Relaxed surfaces of Hf2Ga3Zn (Cmmm)

Miller indices refer to the conventional cell with roughly a = 12.7 Å, b = 4.0 Å, c = 4.1 Å. A slab's termination, or an adsorbate's site, needn't be the most stable one. Unless it was free, the lattice is the bulk crystal's, which may come from another functional.

A (311) slab (12 Ga, 8 Hf and 4 Zn atoms), relaxed in r2SCAN:
24
Lattice="5.6885 0 0 -1.4689 7.6149 0 0 0 22.2461" pbc="T T F"
Ga 0.057 1.82 7.331
Zn 4.483 4.186 7.448
Ga 1.41 4.404 7.392
Hf -0.075 6.833 7.632
Ga 2.734 7.09 7.558
Hf 2.864 1.932 7.819
Zn 1.285 2.915 9.84
Hf 2.894 5.233 9.761
Ga 2.899 0.162 9.964
Hf 0.05 0.411 10.009
Ga 4.257 2.814 10.002
Ga 0.058 5.441 10.033
Ga 1.556 1.262 12.244
Hf 0.075 3.665 12.237
Ga 4.287 6.25 12.213
Ga 2.914 3.914 12.282
Zn 4.528 1.161 12.406
Hf 1.45 6.458 12.485
Hf 2.949 2.144 14.428
Hf 4.42 4.859 14.614
Ga 1.61 4.601 14.688
Zn -0.139 7.505 14.798
Ga 0.067 2.256 14.915
Ga 2.935 7.287 14.854

A (311) slab with H added as an adsorbate (24 Ga, 1 H, 16 Hf and 8 Zn atoms), relaxed in r2SCAN with the first 24 atoms held:
49
Lattice="4.2197 7.6149 0 -7.1574 7.6149 0 0 0 22.2461" pbc="T T F"
Ga 0.057 1.82 6.081
Ga 1.41 4.404 6.142
Ga -1.412 9.435 6.081
Ga -0.059 12.019 6.142
Zn -1.205 4.186 6.198
Zn -2.674 11.801 6.198
Ga -2.955 7.09 6.308
Ga 2.734 7.09 6.308
Hf -5.764 6.833 6.382
Hf -0.075 6.833 6.382
Hf -4.293 9.547 6.569
Hf 1.395 9.547 6.569
Hf -2.794 5.233 8.511
Hf 2.894 5.233 8.511
Zn 1.285 2.915 8.59
Zn -0.183 10.53 8.59
Ga -4.258 7.777 8.714
Ga 1.43 7.777 8.714
Hf 0.05 0.411 8.759
Ga -1.432 2.814 8.752
Ga 0.058 5.441 8.783
Hf -1.419 8.026 8.759
Ga -2.901 10.429 8.752
Ga -1.411 13.056 8.783
Hf 0.056 3.666 10.985
Ga -2.793 3.909 11.035
Ga -1.401 6.26 10.973
Ga -5.565 8.907 10.983
Ga 0.082 8.855 10.989
Hf -1.417 11.26 10.995
Ga -2.861 13.852 10.959
Zn -2.695 8.786 11.121
Ga -4.259 11.528 11.06
Hf 1.472 6.455 11.176
Zn 3.095 8.751 11.165
Hf -4.244 6.441 11.273
Hf 1.521 9.727 13.155
Hf -4.172 9.791 13.249
Ga 1.519 4.676 13.428
Hf -1.321 4.857 13.369
Hf -2.777 12.497 13.393
Ga -4.126 4.545 13.468
Zn -5.839 7.517 13.512
Ga -1.279 9.723 13.459
Ga 0.091 2.282 13.65
Ga -2.681 7.331 13.631
Ga 2.9 7.28 13.645
Zn 0.001 7.365 13.578
H -3.215 10.942 14.5

A (311) slab with H added as an adsorbate (24 Ga, 1 H, 16 Hf and 8 Zn atoms), relaxed in r2SCAN with the first 24 atoms held:
49
Lattice="4.2197 7.6149 0 -7.1574 7.6149 0 0 0 22.2461" pbc="T T F"
Ga 0.057 1.82 6.081
Ga 1.41 4.404 6.142
Ga -1.412 9.435 6.081
Ga -0.059 12.019 6.142
Zn -1.205 4.186 6.198
Zn -2.674 11.801 6.198
Ga -2.955 7.09 6.308
Ga 2.734 7.09 6.308
Hf -5.764 6.833 6.382
Hf -0.075 6.833 6.382
Hf -4.293 9.547 6.569
Hf 1.395 9.547 6.569
Hf -2.794 5.233 8.511
Hf 2.894 5.233 8.511
Zn 1.285 2.915 8.59
Zn -0.183 10.53 8.59
Ga -4.258 7.777 8.714
Ga 1.43 7.777 8.714
Hf 0.05 0.411 8.759
Ga -1.432 2.814 8.752
Ga 0.058 5.441 8.783
Hf -1.419 8.026 8.759
Ga -2.901 10.429 8.752
Ga -1.411 13.056 8.783
Hf 0.086 3.67 10.982
Ga -2.761 3.895 10.998
Ga -1.407 6.257 10.972
Ga -5.597 8.879 10.985
Ga 0.058 8.86 11.001
Hf -1.382 11.286 11.02
Ga -4.233 11.533 11.047
Ga -2.866 13.877 10.977
Zn -2.658 8.788 11.142
Zn 3.043 8.793 11.147
Hf -4.236 6.447 11.227
Hf 1.453 6.461 11.216
Hf -4.227 9.763 13.184
Hf 1.445 9.769 13.159
Hf -1.323 4.844 13.346
Ga 1.585 4.613 13.444
Hf -2.753 12.512 13.408
Zn -0.114 7.449 13.541
Zn -5.876 7.556 13.537
Ga -4.138 4.585 13.564
Ga -2.761 7.289 13.583
Ga 2.893 7.305 13.599
Ga -1.431 9.802 13.632
Ga 0.036 2.287 13.669
H -1.195 12.68 14.639
